Relaxed structures from a DFT study of interstitial C near the interface of SiO2 on 4H-SiC(1-100)

They can include metastable forms and reference structures, such as a clean host or a free molecule. Learned potentials proposed many of the starting structures, and made any amorphous part.

A periodic cell (C81H4O69Si112, charge -1, net moment 1 μB), relaxed in r2SCAN:
266
Lattice="12.3112 0 0 0 10.0772 0 -0.1149 0.7693 25.09" pbc="T T T"
C 4.606 7.226 0.149
Si 7.626 5.196 0.193
Si 4.529 5.312 0.177
C 7.764 7.102 0.199
C 1.488 7.217 0.229
H 3.033 10.072 0.174
Si 1.479 5.327 0.317
Si 10.749 5.177 0.358
C 10.745 7.069 0.375
Si 6.094 2.729 1.141
Si 3.026 2.82 1.139
C 6.074 4.613 1.055
C 9.153 4.577 1.135
Si 3.054 7.802 1.126
Si 6.162 7.809 1.051
Si 9.184 2.733 1.231
Si 12.293 2.686 1.162
C 12.3 4.572 1.177
C 3.033 4.715 1.188
Si 9.213 7.796 1.196
Si 12.281 7.797 1.185
C 3.041 9.671 1.197
C 6.165 9.693 1.159
C 9.19 9.691 1.179
C 12.232 9.675 1.193
Si 1.496 0.234 2.046
Si 4.59 0.243 2.026
C 1.524 2.126 2.037
C 4.551 2.141 2.011
Si 7.662 0.229 2.093
Si 10.72 0.225 2.1
C 7.631 2.126 2.07
C 10.741 2.12 2.076
Si 12.275 5.243 2.95
Si 6.105 5.26 2.879
Si 9.176 5.254 2.921
C 12.279 7.145 2.942
C 3.046 7.183 2.915
C 6.143 7.16 2.851
C 9.201 7.152 2.946
Si 3.038 5.294 2.951
Si 10.734 2.748 3.843
Si 1.504 2.752 3.824
Si 4.566 2.755 3.806
Si 7.645 2.751 3.836
C 1.499 4.641 3.836
C 4.579 4.646 3.805
C 7.639 4.639 3.801
C 10.721 4.636 3.819
Si 1.504 7.793 3.827
Si 4.596 7.798 3.785
Si 7.657 7.781 3.815
Si 10.738 7.777 3.841
C 1.491 9.681 3.823
C 4.589 9.686 3.805
C 7.661 9.669 3.848
C 10.727 9.666 3.856
Si 3.039 0.232 4.704
Si 6.117 0.234 4.716
Si 9.194 0.229 4.744
Si 12.27 0.232 4.731
C 3.036 2.127 4.701
C 6.105 2.128 4.697
C 9.191 2.127 4.724
C 12.272 2.13 4.718
Si 1.483 5.276 5.61
Si 4.575 5.277 5.585
Si 7.65 5.275 5.589
Si 10.723 5.273 5.604
C 1.494 7.172 5.604
C 4.585 7.174 5.571
C 7.654 7.167 5.59
C 10.728 7.165 5.61
Si 3.027 2.757 6.478
Si 6.111 2.757 6.472
Si 9.193 2.757 6.507
Si 12.261 2.759 6.499
C 3.023 4.647 6.466
C 6.113 4.645 6.46
C 9.193 4.646 6.485
C 12.251 4.648 6.504
Si 3.041 7.797 6.484
Si 6.119 7.797 6.481
Si 9.19 7.794 6.502
Si 12.26 7.793 6.508
C 3.033 9.685 6.479
C 6.119 9.684 6.484
C 9.196 9.683 6.512
C 12.263 9.682 6.502
C 4.573 2.132 7.334
Si 1.49 0.24 7.382
Si 4.577 0.24 7.362
Si 7.655 0.24 7.392
Si 10.732 0.242 7.413
C 1.483 2.134 7.367
C 7.646 2.135 7.368
C 10.733 2.142 7.41
Si 3.01 5.28 8.244
Si 6.107 5.284 8.234
C 6.123 7.177 8.249
Si 9.194 5.281 8.275
Si 12.241 5.28 8.302
C 3.035 7.177 8.26
C 9.186 7.176 8.277
C 12.245 7.174 8.284
Si 1.472 2.759 9.147
Si 4.572 2.767 9.098
Si 7.641 2.768 9.148
C 4.553 4.656 9.072
C 7.651 4.657 9.108
Si 4.594 7.806 9.148
C 4.582 9.686 9.123
Si 10.731 2.77 9.211
C 1.471 4.647 9.157
C 10.705 4.662 9.232
Si 1.485 7.797 9.153
Si 7.648 7.804 9.174
Si 10.706 7.801 9.198
C 1.482 9.687 9.153
C 7.661 9.688 9.164
C 10.731 9.691 9.19
C 3.033 2.116 9.939
C 6.091 2.125 9.989
C 9.172 2.137 10.038
Si 3.041 10.299 10.008
Si 6.113 10.334 10.021
C -0.033 2.149 10.121
Si -0.042 10.321 10.095
Si 9.193 10.336 10.076
Si 4.533 5.304 10.835
Si 7.616 5.305 10.872
C 1.478 7.18 10.912
C 4.625 7.203 10.921
Si 1.477 5.286 10.954
C 7.646 7.205 10.968
C 10.676 7.206 11.004
Si 10.695 5.305 11.064
C 6.05 4.598 11.576
Si 3.013 2.774 11.658
Si 6.02 2.75 11.768
Si 9.159 2.737 11.82
C 9.093 4.605 11.842
C 3.035 4.651 11.752
Si 3.059 7.773 11.768
Si 12.255 7.797 11.821
C 3.053 9.639 11.762
C 6.133 9.792 11.806
Si -0.036 2.801 11.95
C 12.255 4.694 11.944
Si 6.147 7.896 11.877
Si 9.149 7.895 11.893
C -0.045 9.661 11.881
C 9.186 9.788 11.881
C 1.571 2.056 12.675
C 4.462 2.148 12.655
C 10.702 2.138 12.727
Si 1.551 10.232 12.677
Si 4.55 10.34 12.657
Si 7.63 0.437 12.769
C 7.571 2.33 12.775
Si 10.758 10.344 12.806
C 6.012 4.899 13.015
O 3.105 7.099 13.232
O 8.833 4.775 13.302
O 12.214 7.133 13.319
O 5.043 5.711 13.413
Si 3.266 5.43 13.504
O 8.996 7.599 13.522
O 6.425 7.705 13.508
Si 0.187 5.545 13.632
H 10.65 2.535 13.749
Si 7.408 4.038 13.809
O 2.024 2.385 14.035
H 4.57 9.839 14.047
O 1.682 5.323 14.111
Si 3.647 2.702 14.245
O 1.749 9.614 14.173
O 7.702 9.834 14.265
Si 7.715 8.196 14.365
O 10.885 9.866 14.379
O 3.748 4.251 14.614
O 11.5 5.086 14.836
O 7.162 4.299 15.384
O 4.211 1.954 15.558
Si 1.838 8.858 15.598
O 2.847 7.575 15.767
O 7.711 7.811 15.944
O 0.294 8.448 15.936
Si 11.268 9.377 15.88
O 11.076 3.027 16.446
Si 11.369 4.626 16.371
O 5.179 6.15 16.36
Si 6.217 4.884 16.584
O 10.023 8.648 16.58
O 2.389 9.967 16.66
O 11.594 0.543 16.85
Si 4.095 7.287 16.79
Si 4.216 2.663 17.017
O 10.081 5.339 17.049
O 4.709 8.801 17.081
O 5.51 3.585 17.235
O 2.992 3.698 17.228
O 0.463 4.856 17.196
Si 8.588 8.328 17.242
Si 11.72 1.977 17.498
O 7.32 5.329 17.646
Si 3.657 9.939 17.67
O 0.945 2.354 17.814
Si 1.55 3.856 17.9
O 4.23 1.348 17.977
O 7.832 9.612 17.957
Si 8.847 5.511 18.09
O 3.406 6.841 18.206
O 8.829 7.141 18.359
O 11.012 2.111 18.947
O 3.162 9.362 19.104
O 9.032 4.345 19.233
O 1.801 4.327 19.425
Si 3.376 7.808 19.512
Si 8.053 10.18 19.493
O 9.627 9.768 19.615
O 7.928 1.765 19.791
O 4.846 7.68 20.166
O 11.725 8.103 20.321
Si 8.614 3.215 20.354
O 2.112 7.412 20.426
Si 11.299 2.105 20.544
O 7.032 9.287 20.454
Si 10.713 9.327 20.722
Si 1.191 4.307 20.912
O 0.212 3.028 21.041
O 11.592 10.66 21.03
O 0.344 5.685 21.131
Si 0.631 7.282 21.061
Si 6.131 8.041 21.067
O 9.929 2.706 21.162
O 6.974 6.664 21.262
O 7.824 4.155 21.464
O 9.708 8.949 21.924
O 2.433 4.13 21.973
Si 7.832 5.629 22.179
O 9.27 6.412 22.375
O 0.658 7.922 22.535
O 5.502 8.358 22.521
Si 9.396 7.891 23.069
O 2.943 8.999 23.105
Si 2.743 4.527 23.507
Si 1.41 8.818 23.63
Si 4.482 8.953 23.602
O 7.322 5.473 23.724
O 0.762 10.328 23.68
O 4.974 10.52 23.728
O 4.093 5.442 23.759
O 7.645 0.933 23.86
O 10.491 0.898 23.888
O 1.459 5.448 23.91
O 8.017 8.26 23.893
H 10.696 5.521 24.042
O 10.672 8.146 24.044
Si 11.981 1.067 24.564
Si 6.169 1.151 24.556
Si 9.069 1.241 24.602
O 2.858 3.285 24.584
O 5.953 2.76 24.749
O -0.096 2.688 24.768
O 9.08 2.863 24.816

A periodic cell (C81H4O69Si112, charge +2), relaxed in HSE06:
266
Lattice="12.3112 0 0 0 10.0772 0 -0.1149 0.7693 25.09" pbc="T T T"
Si 7.629 5.177 0.203
Si 4.534 5.287 0.182
C 7.771 7.081 0.203
C 1.494 7.186 0.245
C 4.611 7.2 0.165
H 3.038 10.035 0.182
Si 1.484 5.295 0.315
Si 10.751 5.149 0.361
C 10.749 7.042 0.378
Si 6.101 2.698 1.145
Si 3.032 2.79 1.125
C 9.155 4.547 1.139
C 6.079 4.584 1.061
Si 3.06 7.767 1.133
Si 6.171 7.78 1.055
Si 9.188 2.702 1.236
Si 12.298 2.653 1.165
C 12.303 4.538 1.176
C 3.039 4.683 1.187
Si 9.219 7.765 1.203
Si 12.285 7.764 1.188
C 3.047 9.635 1.206
C 12.237 9.642 1.207
C 6.172 9.662 1.169
C 9.196 9.66 1.193
Si 1.502 0.2 2.044
Si 4.597 0.209 2.023
C 1.533 2.092 2.034
C 4.555 2.107 2.009
Si 7.668 0.197 2.095
Si 10.725 0.192 2.103
C 7.636 2.092 2.077
C 10.746 2.086 2.082
Si 6.112 5.224 2.873
Si 9.181 5.218 2.915
Si 12.28 5.205 2.942
Si 3.044 5.257 2.944
C 3.053 7.144 2.922
C 6.152 7.123 2.855
C 12.284 7.105 2.946
C 9.208 7.113 2.953
Si 1.513 2.711 3.81
Si 4.572 2.715 3.793
Si 7.652 2.712 3.83
Si 10.741 2.709 3.836
C 1.506 4.6 3.833
C 4.587 4.606 3.803
C 7.644 4.6 3.803
C 10.725 4.596 3.818
Si 7.664 7.742 3.804
Si 10.746 7.738 3.832
Si 1.509 7.754 3.814
Si 4.605 7.759 3.773
C 1.5 9.641 3.826
C 4.597 9.646 3.807
C 7.669 9.629 3.854
C 10.734 9.626 3.863
Si 3.049 0.191 4.69
Si 6.124 0.193 4.702
Si 9.201 0.188 4.734
Si 12.279 0.191 4.717
C 3.045 2.084 4.697
C 6.112 2.086 4.694
C 9.198 2.085 4.726
C 12.281 2.087 4.712
Si 1.491 5.232 5.591
Si 4.583 5.234 5.566
Si 7.655 5.232 5.573
Si 10.729 5.231 5.587
C 1.497 7.127 5.597
C 4.594 7.13 5.567
C 7.665 7.123 5.586
C 10.738 7.121 5.609
Si 3.043 7.751 6.448
Si 3.037 2.709 6.457
Si 6.12 2.71 6.452
Si 9.203 2.709 6.491
Si 12.271 2.713 6.475
C 3.035 4.598 6.461
C 6.12 4.597 6.457
C 9.194 4.599 6.485
C 12.257 4.602 6.491
Si 9.202 7.75 6.476
Si 12.27 7.75 6.489
Si 6.131 7.751 6.452
C 3.046 9.639 6.477
C 6.128 9.637 6.484
C 9.204 9.638 6.514
C 12.275 9.637 6.499
C 4.587 2.082 7.328
Si 4.59 10.272 7.343
C 1.493 2.086 7.353
C 7.653 2.086 7.367
C 10.745 2.094 7.402
Si 1.504 10.27 7.359
Si 7.66 10.271 7.371
Si 10.745 10.272 7.388
Si 3.016 5.228 8.216
Si 6.11 5.233 8.206
Si 9.204 5.233 8.248
C 3.032 7.124 8.229
C 6.137 7.125 8.236
Si 12.245 5.233 8.261
C 9.202 7.125 8.263
C 12.255 7.125 8.283
Si 1.481 2.707 9.11
Si 4.583 2.693 9.073
Si 7.653 2.695 9.129
C 1.471 4.598 9.129
C 4.569 4.584 9.077
C 7.642 4.59 9.113
Si 1.495 7.752 9.127
Si 4.584 7.759 9.06
Si 7.675 7.76 9.121
C 1.501 9.637 9.145
C 4.598 9.636 9.129
Si 10.749 2.717 9.18
C 10.713 4.611 9.21
Si 10.719 7.755 9.175
C 7.668 9.64 9.167
C 10.749 9.644 9.18
C 3.043 2.056 9.914
C 6.105 2.074 10.019
C 9.188 2.083 10.03
Si 3.052 10.242 9.997
Si 6.124 10.245 10.041
Si 9.212 10.277 10.041
C -0.013 2.107 10.107
Si -0.018 10.279 10.061
Si 4.511 5.262 10.789
Si 7.699 5.265 10.82
C 4.58 7.134 10.81
Si 1.45 5.245 10.888
C 1.49 7.135 10.915
C 7.694 7.139 10.929
Si 10.715 5.255 11.005
C 10.688 7.153 11.001
Si 3.031 2.706 11.607
C 3.007 4.601 11.701
C 6.04 4.645 11.727
Si 3.073 7.724 11.729
Si 6.097 7.693 11.692
Si 6.059 2.708 11.765
Si 9.203 2.684 11.788
C 9.118 4.559 11.834
Si -0.044 7.763 11.804
C 3.071 9.589 11.788
Si -0.002 2.768 11.913
C 12.253 4.658 11.924
Si 9.177 7.839 11.892
C -0.008 9.634 11.86
C 6.141 9.578 11.892
C 9.223 9.701 11.852
C 4.514 2.105 12.606
C 1.623 2.068 12.678
C 7.603 2.138 12.68
C 10.738 2.111 12.689
Si 1.57 10.234 12.686
Si 4.566 10.278 12.691
Si 7.678 10.308 12.732
Si 10.795 10.335 12.715
C 6.356 5.338 12.92
O 6.187 6.622 13.091
O 3.296 6.957 13.178
O 8.943 4.885 13.261
O 12.208 7.103 13.313
Si 2.99 5.37 13.398
Si 0.077 5.506 13.617
O 9.034 7.587 13.583
H 10.679 2.466 13.726
O 2.147 2.547 13.958
O 7.435 2.803 13.973
Si 7.559 4.427 14.034
Si 3.784 2.829 14.134
H 4.561 9.858 14.109
O 4.05 4.465 14.249
O 1.577 5.274 14.159
O 1.708 9.681 14.206
O 7.84 9.799 14.302
O 10.889 9.915 14.31
O 11.409 5.062 14.826
Si 8.528 8.451 14.842
O 4.308 2.21 15.501
O 7.228 4.92 15.497
Si 1.791 8.982 15.655
O 2.801 7.711 15.752
Si 11.239 9.495 15.818
O 0.226 8.562 15.969
O 7.646 7.835 16.068
O 9.74 8.738 16.128
Si 11.27 4.62 16.378
O 5.135 6.396 16.406
O 10.962 3.028 16.461
Si 6.197 5.206 16.733
O 2.307 10.094 16.713
Si 4.03 7.508 16.823
O 11.334 0.552 16.922
Si 4.207 2.879 16.975
O 9.962 5.355 16.997
O 2.908 3.836 17.078
O 4.644 9.02 17.052
O 5.479 3.838 17.188
O 0.354 4.87 17.193
Si 8.49 8.354 17.39
Si 11.644 2.01 17.524
O 0.899 2.364 17.656
Si 3.608 10.136 17.699
Si 1.488 3.872 17.841
O 4.176 1.561 17.914
O 7.252 5.566 17.881
O 7.842 9.669 18.041
Si 8.844 5.556 18.163
O 3.34 7.074 18.219
O 9.014 7.213 18.39
O 11.053 2.172 18.999
O 9.047 4.361 19.235
O 3.198 9.571 19.152
O 1.789 4.255 19.37
Si 3.38 8.005 19.556
Si 8.072 10.243 19.609
O 9.642 9.813 19.657
O 7.937 1.814 19.841
O 4.868 7.815 20.138
O 11.742 8.167 20.339
Si 8.62 3.261 20.403
O 2.127 7.597 20.455
O 7.054 9.334 20.518
Si 11.317 2.162 20.609
Si 10.73 9.371 20.78
Si 1.233 4.334 20.891
O 0.43 5.742 21.034
O 0.223 3.089 21.082
Si 0.656 7.346 21.068
Si 6.13 8.084 21.104
O 11.589 10.715 21.076
O 9.939 2.767 21.193
O 6.961 6.698 21.253
O 7.806 4.205 21.456
O 2.473 4.164 21.943
O 9.714 8.965 21.953
Si 7.812 5.669 22.192
O 9.255 6.433 22.367
O 5.488 8.348 22.547
O 0.65 7.905 22.566
Si 9.396 7.894 23.089
O 2.94 8.986 23.132
Si 2.76 4.518 23.5
Si 4.473 8.944 23.633
O 7.315 5.483 23.728
Si 1.412 8.801 23.656
O 0.761 10.304 23.699
O 4.976 10.502 23.75
O 4.105 5.429 23.765
O 7.652 0.906 23.874
O 10.493 0.873 23.909
O 1.469 5.424 23.908
O 8.019 8.241 23.919
H 10.683 5.504 24.041
O 10.668 8.122 24.065
Si 11.981 1.04 24.58
Si 6.178 1.127 24.566
Si 9.072 1.215 24.618
O 2.868 3.271 24.572
O -0.094 2.655 24.781
O 5.966 2.734 24.759
O 9.083 2.834 24.828

A periodic cell (C81H4O69Si112, charge +1, net moment 1 μB), relaxed in HSE06:
266
Lattice="12.3112 0 0 0 10.0772 0 -0.1149 0.7693 25.09" pbc="T T T"
Si 7.629 5.181 0.2
Si 4.533 5.294 0.185
C 7.771 7.086 0.207
C 1.496 7.198 0.248
C 4.614 7.208 0.163
H 3.041 10.046 0.189
Si 1.485 5.308 0.325
Si 10.752 5.159 0.368
C 10.748 7.051 0.38
Si 3.032 2.802 1.137
C 6.079 4.593 1.067
C 9.155 4.557 1.146
Si 3.063 7.778 1.135
Si 6.171 7.787 1.059
Si 6.101 2.708 1.153
Si 9.189 2.712 1.245
Si 12.299 2.664 1.175
C 12.304 4.55 1.187
C 3.04 4.694 1.197
Si 9.219 7.773 1.207
Si 12.286 7.775 1.191
C 3.049 9.647 1.212
C 6.173 9.671 1.176
C 9.196 9.669 1.2
C 12.239 9.653 1.213
Si 4.598 0.22 2.032
C 1.534 2.103 2.047
C 4.556 2.119 2.021
Si 1.504 0.211 2.052
Si 7.668 0.207 2.102
Si 10.726 0.202 2.109
C 7.636 2.103 2.086
C 10.746 2.096 2.091
Si 6.112 5.236 2.879
Si 9.18 5.23 2.922
C 6.151 7.135 2.862
C 3.056 7.157 2.927
Si 12.282 5.218 2.951
Si 3.046 5.27 2.953
C 9.209 7.125 2.959
C 12.286 7.118 2.953
Si 1.515 2.724 3.824
Si 4.573 2.729 3.806
Si 7.651 2.726 3.84
Si 10.741 2.722 3.846
C 1.508 4.614 3.841
C 4.588 4.62 3.813
C 7.644 4.613 3.81
C 10.726 4.609 3.824
Si 1.513 7.766 3.824
Si 4.606 7.772 3.783
Si 7.664 7.755 3.813
Si 10.748 7.75 3.84
C 1.502 9.654 3.833
C 4.598 9.66 3.816
C 7.669 9.643 3.86
C 10.735 9.639 3.868
Si 3.05 0.204 4.701
Si 6.125 0.209 4.713
Si 9.202 0.202 4.741
Si 12.28 0.203 4.726
C 3.048 2.099 4.713
C 6.112 2.102 4.708
C 9.196 2.099 4.735
C 12.283 2.099 4.72
Si 1.493 5.246 5.601
Si 7.656 5.249 5.582
Si 10.731 5.245 5.594
Si 4.584 5.25 5.579
C 1.506 7.141 5.61
C 4.595 7.146 5.577
C 7.664 7.139 5.595
C 10.74 7.136 5.615
Si 3.041 2.724 6.478
Si 6.121 2.73 6.47
Si 9.201 2.726 6.503
Si 12.273 2.725 6.484
C 3.035 4.615 6.471
C 6.12 4.617 6.469
C 9.197 4.615 6.485
C 12.26 4.615 6.496
Si 3.052 7.767 6.473
Si 6.13 7.77 6.467
Si 9.202 7.767 6.487
Si 12.275 7.762 6.498
C 12.277 9.649 6.504
C 3.046 9.655 6.486
C 6.129 9.657 6.49
C 9.205 9.656 6.516
C 1.494 2.098 7.364
C 4.594 2.102 7.357
C 7.649 2.111 7.387
C 10.746 2.105 7.402
Si 1.502 10.281 7.374
Si 4.588 10.287 7.354
Si 7.664 10.294 7.377
Si 10.747 10.284 7.397
Si 3.012 5.247 8.227
Si 6.117 5.258 8.221
Si 9.207 5.253 8.25
C 6.137 7.148 8.246
Si 12.247 5.243 8.271
C 3.05 7.143 8.264
C 9.2 7.146 8.268
C 12.263 7.135 8.286
Si 1.478 2.715 9.125
Si 4.585 2.727 9.11
C 1.471 4.606 9.14
C 4.561 4.615 9.083
C 7.658 4.628 9.114
Si 1.499 7.76 9.147
Si 4.61 7.776 9.121
Si 7.668 7.79 9.137
C 4.596 9.658 9.129
Si 7.662 2.737 9.157
Si 10.751 2.726 9.181
C 10.714 4.619 9.208
Si 10.724 7.763 9.179
C 1.495 9.646 9.157
C 7.669 9.672 9.158
C 10.752 9.652 9.18
C 3.043 2.065 9.928
C 9.195 2.09 10.024
Si 3.049 10.246 10.008
Si 6.122 10.29 10.021
Si 9.218 10.283 10.049
C -0.02 2.111 10.11
C 6.115 2.135 10.079
Si -0.027 10.283 10.085
Si 4.459 5.288 10.796
Si 7.714 5.343 10.82
Si 1.437 5.242 10.908
C 1.497 7.131 10.927
C 4.632 7.154 10.903
C 7.688 7.199 10.929
Si 10.71 5.253 11.011
C 10.702 7.147 10.984
Si 3.006 2.701 11.623
C 6.068 4.82 11.6
C 2.995 4.595 11.724
Si 9.213 2.669 11.781
C 9.102 4.553 11.827
Si 3.076 7.716 11.761
Si -0.046 7.764 11.809
Si 6.162 7.801 11.844
C 3.054 9.577 11.786
C 6.124 9.683 11.789
C 9.238 9.689 11.842
Si 6.043 2.532 11.919
Si -0.027 2.757 11.922
C 12.239 4.65 11.933
Si 9.191 7.829 11.872
C -0.023 9.63 11.881
C 1.588 2.06 12.67
C 4.439 2.051 12.655
C 10.729 2.091 12.71
Si 1.556 10.226 12.697
Si 4.551 10.239 12.685
Si 7.675 10.265 12.688
C 7.681 2.058 12.753
C 6.262 4.288 12.778
Si 10.773 10.298 12.797
O 3.282 6.939 13.204
O 8.914 4.837 13.254
O 12.203 7.101 13.306
Si 2.973 5.357 13.432
O 6.392 7.441 13.464
O 8.969 7.516 13.487
Si 0.054 5.51 13.628
H 10.662 2.476 13.736
O 2.065 2.548 13.957
Si 7.611 4.176 14.002
O 7.765 2.553 14.12
H 4.607 9.769 14.081
Si 3.695 2.793 14.172
O 1.551 5.271 14.17
O 1.756 9.702 14.213
O 7.614 9.657 14.194
O 3.976 4.417 14.308
Si 7.669 8.033 14.353
O 10.854 9.847 14.364
O 11.389 5.076 14.832
O 7.103 4.933 15.29
O 4.174 2.12 15.524
O 2.827 7.717 15.737
Si 1.793 8.976 15.66
O 7.7 7.764 15.948
O 0.265 8.51 15.938
Si 11.225 9.414 15.889
Si 11.281 4.65 16.392
O 5.119 6.372 16.389
O 11.012 3.056 16.462
Si 6.166 5.148 16.615
O 9.983 8.677 16.564
O 2.314 10.075 16.736
O 11.556 0.597 16.816
Si 4.033 7.495 16.817
Si 4.169 2.841 16.979
O 9.971 5.353 17.019
O 5.476 3.762 17.052
O 2.933 3.871 17.127
O 4.654 9.001 17.077
O 0.375 4.921 17.193
Si 8.565 8.343 17.252
Si 11.705 2.017 17.493
O 0.938 2.425 17.717
O 7.245 5.39 17.75
Si 3.61 10.113 17.719
O 4.165 1.545 17.949
Si 1.501 3.936 17.867
O 7.816 9.62 17.964
Si 8.8 5.543 18.133
O 3.327 7.053 18.207
O 8.826 7.169 18.369
O 11.053 2.128 18.956
O 9.01 4.356 19.229
O 3.202 9.541 19.174
O 1.789 4.338 19.397
Si 8.039 10.197 19.508
Si 3.36 7.967 19.552
O 9.61 9.789 19.638
O 7.913 1.783 19.79
O 4.833 7.749 20.16
Si 8.593 3.23 20.362
O 2.095 7.561 20.44
O 11.71 8.146 20.35
O 7.023 9.306 20.462
Si 11.3 2.138 20.56
Si 10.693 9.36 20.754
Si 1.202 4.337 20.903
O 0.206 3.074 21.042
O 9.92 2.738 21.148
O 0.389 5.733 21.094
Si 0.627 7.337 21.074
Si 6.122 8.065 21.078
O 11.568 10.696 21.055
O 6.948 6.678 21.264
O 7.804 4.175 21.458
O 2.439 4.148 21.964
O 9.696 8.962 21.953
Si 7.809 5.643 22.184
O 9.246 6.422 22.379
O 5.495 8.365 22.53
O 0.651 7.919 22.567
Si 9.384 7.891 23.084
O 2.944 8.994 23.135
Si 2.747 4.519 23.509
Si 4.483 8.948 23.621
O 7.316 5.472 23.732
Si 1.414 8.811 23.653
O 0.767 10.317 23.708
O 4.095 5.43 23.771
O 4.977 10.509 23.756
O 7.652 0.916 23.884
O 10.496 0.882 23.917
O 1.463 5.431 23.923
O 8.013 8.248 23.925
H 10.687 5.508 24.049
O 10.657 8.124 24.066
Si 6.178 1.135 24.572
Si 11.984 1.051 24.585
Si 9.074 1.223 24.623
O 2.862 3.277 24.587
O -0.092 2.667 24.791
O 5.963 2.741 24.769
O 9.085 2.842 24.838
